Relaxed structures: Sn(100) on ThO2(111) (fluorite structure)

The metal film is strained to fit the substrate, and the learned potential PET-MAD placed it. DFT then relaxed the substrate's upper half and the film's two nearest planes, with the rest of the film rigid.

The substrate's slab alone (66 O and 33 Th atoms), relaxed in r2SCAN+rVV10:
99
Lattice="5.9258 3.4213 0 -7.901 20.5275 0 0 0 30.6333" pbc="T T F"
O -0.001 2.281 5.5
O 3.949 2.281 5.5
O -1.977 5.703 5.5
O 1.974 5.703 5.5
O -0.001 9.124 5.5
O -1.977 12.545 5.5
O 1.974 12.545 5.5
O -3.952 15.966 5.5
O -0.001 15.966 5.5
O -5.927 19.388 5.5
O -1.977 19.388 5.5
Th 1.973 1.142 6.263
Th -0.002 4.563 6.263
Th 3.948 4.563 6.263
Th -1.977 7.984 6.263
Th 1.973 7.984 6.263
Th -3.953 11.405 6.263
Th -0.002 11.405 6.263
Th -1.977 14.827 6.263
Th -3.953 18.248 6.263
Th -0.002 18.248 6.263
Th -1.977 21.669 6.263
O 1.974 3.421 7.082
O 5.924 3.421 7.082
O -0.001 6.842 7.082
O 3.949 6.842 7.082
O -1.977 10.264 7.082
O 1.974 10.264 7.082
O -3.952 13.685 7.082
O -0.001 13.685 7.082
O -5.927 17.106 7.082
O -1.977 17.106 7.082
O -3.952 20.527 7.082
O 1.975 1.14 8.637
O 0 4.561 8.637
O 3.95 4.561 8.637
O -1.975 7.983 8.637
O 1.975 7.982 8.637
O -3.951 11.404 8.637
O 0 11.404 8.637
O -1.975 14.825 8.637
O -3.951 18.246 8.637
O 0 18.246 8.637
O -1.975 21.668 8.637
Th 0 0 9.46
Th 1.975 3.421 9.46
Th 0 6.843 9.46
Th 3.95 6.843 9.46
Th -1.975 10.264 9.46
Th 1.975 10.264 9.46
Th -3.95 13.685 9.46
Th 0 13.685 9.46
Th -5.926 17.106 9.46
Th -1.975 17.106 9.46
Th -3.95 20.527 9.46
O 0 2.28 10.284
O 3.951 2.281 10.284
O -1.975 5.702 10.284
O 1.976 5.702 10.284
O 0 9.123 10.284
O -1.975 12.544 10.284
O 1.976 12.544 10.284
O -3.95 15.966 10.284
O 0 15.966 10.284
O -5.925 19.387 10.284
O -1.975 19.387 10.284
O 0.001 0.001 11.839
O 1.976 3.422 11.839
O 0.001 6.843 11.839
O 3.951 6.843 11.839
O -1.974 10.264 11.839
O 1.976 10.264 11.839
O -3.949 13.686 11.839
O 0.001 13.686 11.839
O -5.925 17.107 11.839
O -1.974 17.107 11.839
O -3.949 20.528 11.839
Th 0 2.282 12.657
Th 3.951 2.282 12.657
Th -1.975 5.703 12.657
Th 1.975 5.703 12.657
Th 0 9.124 12.657
Th -1.975 12.545 12.657
Th 1.975 12.545 12.657
Th -3.95 15.967 12.657
Th 0 15.967 12.657
Th -5.926 19.388 12.657
Th -1.975 19.388 12.657
O 1.976 1.141 13.42
O 0.001 4.563 13.42
O 3.952 4.563 13.42
O -1.974 7.984 13.42
O 1.976 7.984 13.42
O -3.949 11.405 13.42
O 0.001 11.405 13.42
O -1.974 14.826 13.42
O -3.949 18.248 13.42
O 0.001 18.248 13.42
O -1.974 21.669 13.42

The strained film alone (64 Sn atoms), relaxed in r2SCAN+rVV10:
64
Lattice="5.9258 3.4213 0 -7.901 20.5275 0 0 0 30.6333" pbc="T T F"
Sn 1.509 1.371 15.803
Sn -0.96 3.082 15.803
Sn 3.301 3.898 15.803
Sn 0.832 5.609 15.803
Sn -1.637 7.32 15.803
Sn 2.497 8.213 15.803
Sn 0.028 9.924 15.803
Sn -2.441 11.635 15.803
Sn 1.819 12.451 15.803
Sn -4.91 13.345 15.803
Sn -0.65 14.162 15.803
Sn -3.119 15.873 15.803
Sn -5.588 17.583 15.803
Sn -1.454 18.477 15.803
Sn -3.923 20.188 15.803
Sn -2.131 22.715 15.803
Sn 0.214 2.272 18.573
Sn 4.6 2.999 18.572
Sn 2.131 4.71 18.572
Sn -0.339 6.421 18.572
Sn 3.67 7.404 18.573
Sn -2.808 8.131 18.572
Sn 1.201 9.115 18.573
Sn -1.268 10.825 18.573
Sn -3.737 12.536 18.573
Sn 0.649 13.263 18.572
Sn -1.82 14.974 18.572
Sn -4.289 16.684 18.572
Sn -0.28 17.668 18.573
Sn -6.758 18.395 18.572
Sn -2.749 19.378 18.573
Sn -5.218 21.089 18.573
Sn 1.85 1.137 21.583
Sn -0.619 2.847 21.583
Sn 2.961 4.13 21.583
Sn 0.492 5.841 21.583
Sn -1.977 7.552 21.583
Sn 2.838 7.979 21.583
Sn 0.369 9.69 21.583
Sn -2.1 11.401 21.583
Sn 1.48 12.684 21.583
Sn -4.57 13.111 21.583
Sn -0.989 14.394 21.583
Sn -3.458 16.105 21.583
Sn -5.928 17.815 21.583
Sn -1.113 18.243 21.583
Sn -3.582 19.954 21.583
Sn -2.471 22.947 21.583
Sn -0.002 2.42 24.517
Sn 4.813 2.848 24.517
Sn 2.344 4.558 24.517
Sn -0.125 6.269 24.517
Sn 3.455 7.552 24.517
Sn -2.594 7.979 24.517
Sn 0.986 9.262 24.517
Sn -1.483 10.973 24.517
Sn -3.952 12.684 24.517
Sn 0.862 13.111 24.517
Sn -1.607 14.822 24.517
Sn -4.076 16.532 24.517
Sn -0.496 17.816 24.517
Sn -6.545 18.243 24.517
Sn -2.965 19.526 24.517
Sn -5.434 21.237 24.517
